Relaxed surfaces of GaOF (Cmmm)

Miller indices refer to the conventional cell with roughly a = 6.1 Å, b = 6.7 Å, c = 3.0 Å. A slab's termination, or an adsorbate's site, needn't be the most stable one. Unless it was free, the lattice is the bulk crystal's, which may come from another functional.

A (010) slab (8 F, 8 Ga and 8 O atoms), relaxed in r2SCAN:
24
Lattice="2.9751 0 0 0 6.087 0 0 0 27.05" pbc="T T F"
F 1.488 0 6.97
Ga 0 0 8.171
O 0 1.841 8.278
O 0 4.246 8.278
Ga 1.488 3.043 8.444
F 1.488 0 9.627
F 1.488 3.043 10.448
Ga 1.488 0 11.672
O 0 1.221 11.762
Ga 0 3.043 11.846
O 0 4.866 11.762
F 1.488 3.043 13.138
F 1.488 0 13.913
Ga 0 0 15.204
O 0 1.822 15.288
O 0 4.265 15.288
Ga 1.488 3.043 15.378
F 1.488 0 16.602
F 1.488 3.043 17.423
Ga 1.488 0 18.606
O 0 1.202 18.772
O 0 4.885 18.772
Ga 0 3.043 18.88
F 1.488 3.043 20.08
